Relaxed surfaces of TiO3Cu2 (Fd-3m)

Miller indices refer to the conventional cell with roughly a = 8.4 Å. A slab's termination, or an adsorbate's site, needn't be the most stable one. Unless it was free, the lattice is the bulk crystal's, which may come from another functional.

A (111) slab (24 Cu, 36 O and 12 Ti atoms), relaxed in r2SCAN with the first 36 atoms held:
72
Lattice="6.0039 0 0 0 10.399 0 0 0 30.0192" pbc="T T F"
Ti 1.501 4.333 11.639
Ti 4.503 9.532 11.639
Cu 1.501 0.867 12.252
O 4.503 0.867 12.252
O 0 3.466 12.252
O 3.002 3.466 12.252
O 1.501 6.066 12.252
Cu 4.503 6.066 12.252
O 0 8.666 12.252
O 3.002 8.666 12.252
Ti 4.503 2.6 12.865
Ti 1.501 7.799 12.865
O 1.501 0.867 14.09
O 4.503 6.066 14.09
Cu 0 0 14.703
Cu 3.002 0 14.703
Cu 1.501 2.6 14.703
O 4.503 2.6 14.703
Cu 0 5.199 14.703
Cu 3.002 5.199 14.703
O 1.501 7.799 14.703
Cu 4.503 7.799 14.703
O 1.501 4.333 15.316
O 4.503 9.532 15.316
Ti 4.503 2.6 16.541
Ti 1.501 7.799 16.541
O 0 1.733 17.154
O 3.002 1.733 17.154
Cu 1.501 4.333 17.154
O 4.503 4.333 17.154
O 0 6.933 17.154
O 3.002 6.933 17.154
O 1.501 9.532 17.154
Cu 4.503 9.532 17.154
Ti 1.501 0.867 17.767
Ti 4.503 6.066 17.767
O 1.743 7.743 8.812
O 4.128 3.132 8.87
Cu 1.776 5.65 9.059
Cu 5.873 3.134 9.327
Cu 2.98 1.943 9.614
Cu 4.2 4.843 9.561
Cu 3.327 7.294 9.622
Cu 1.892 9.444 9.599
Cu 0.17 7.275 9.657
Cu 5.975 0.519 9.81
O 1.434 3.997 9.863
O 4.52 9.718 9.892
O 1.744 0.777 10.37
O 4.722 6.427 10.437
O 1.503 4.333 19.095
O 4.504 9.531 19.095
Cu 4.504 0.941 19.422
Cu 3.07 3.427 19.422
Cu 5.939 3.428 19.422
Cu 1.502 6.143 19.424
Cu 0.068 8.627 19.424
Cu 2.937 8.627 19.424
O 1.502 0.866 19.586
O 4.504 6.065 19.586
O 4.504 2.598 20.099
O 1.502 7.799 20.103
Ti 1.503 0.865 21.427
Ti 1.503 4.331 21.385
Ti 4.505 6.065 21.427
Ti 4.505 9.531 21.386
O 1.503 2.608 21.947
O 0.01 5.193 21.946
O 2.996 5.193 21.947
O 4.505 7.807 21.947
O 3.012 10.393 21.947
O 5.998 10.393 21.947

A (211) slab (24 Cu, 36 O and 12 Ti atoms), relaxed in r2SCAN with the first 28 atoms held:
72
Lattice="6.0039 0 0 0 14.7064 0 0 0 25.099" pbc="T T F"
O 0 4.902 10.816
O 3.002 4.902 10.816
Cu 0 12.255 10.816
Cu 3.002 12.255 10.816
Ti 1.501 0.613 11.683
O 1.501 2.451 11.683
Cu 4.503 2.451 11.683
Ti 1.501 4.289 11.683
O 1.501 7.966 11.683
Cu 1.501 9.804 11.683
O 4.503 9.804 11.683
O 1.501 11.643 11.683
O 0 0 12.549
O 3.002 0 12.549
Cu 0 7.353 12.549
Cu 3.002 7.353 12.549
O 4.503 3.064 13.416
O 1.501 4.902 13.416
Cu 4.503 4.902 13.416
O 4.503 6.74 13.416
Ti 4.503 10.417 13.416
Cu 1.501 12.255 13.416
O 4.503 12.255 13.416
Ti 4.503 14.094 13.416
Cu 0 2.451 14.283
Cu 3.002 2.451 14.283
O 0 9.804 14.283
O 3.002 9.804 14.283
O 5.98 13.862 7.118
O 1.639 1.334 7.86
Cu 0.086 6.177 7.95
Cu 2.958 6.202 7.96
O 1.517 7.26 7.999
O 2.19 12.481 8.169
Ti 1.308 14.238 8.161
O 4.516 5.255 8.251
Cu 4.894 13.252 8.399
Cu 3.122 1.831 8.786
Cu 0.132 1.913 8.791
O 3.284 9.868 8.992
Ti 1.833 10.939 8.995
O 0.165 10.168 9.063
O 4.61 2.13 9.842
Cu 1.546 7.555 9.828
Ti 4.752 9.318 9.92
Ti 4.511 5.665 10.015
Cu 4.525 0.262 10.11
O 4.68 7.529 10.067
O 1.364 14.447 10.136
O 4.472 13.062 10.189
O 1.47 1.644 14.91
O 4.366 0.259 14.963
O 1.678 7.177 15.032
Cu 1.523 14.444 14.989
Ti 1.509 9.041 15.084
Ti 1.75 5.389 15.179
Cu 4.548 7.151 15.271
O 1.608 12.576 15.257
O 3.167 4.539 16.036
Ti 4.835 3.767 16.104
O 0.282 4.839 16.107
Cu 3.134 12.793 16.308
Cu 0.12 12.875 16.313
Cu 1.892 1.455 16.7
O 1.514 9.451 16.848
Ti 4.31 0.469 16.938
O 5.192 2.225 16.93
O 4.519 7.446 17.1
Cu 3.088 8.529 17.149
Cu 5.96 8.504 17.139
O 4.64 13.372 17.239
O 2.978 0.845 17.981
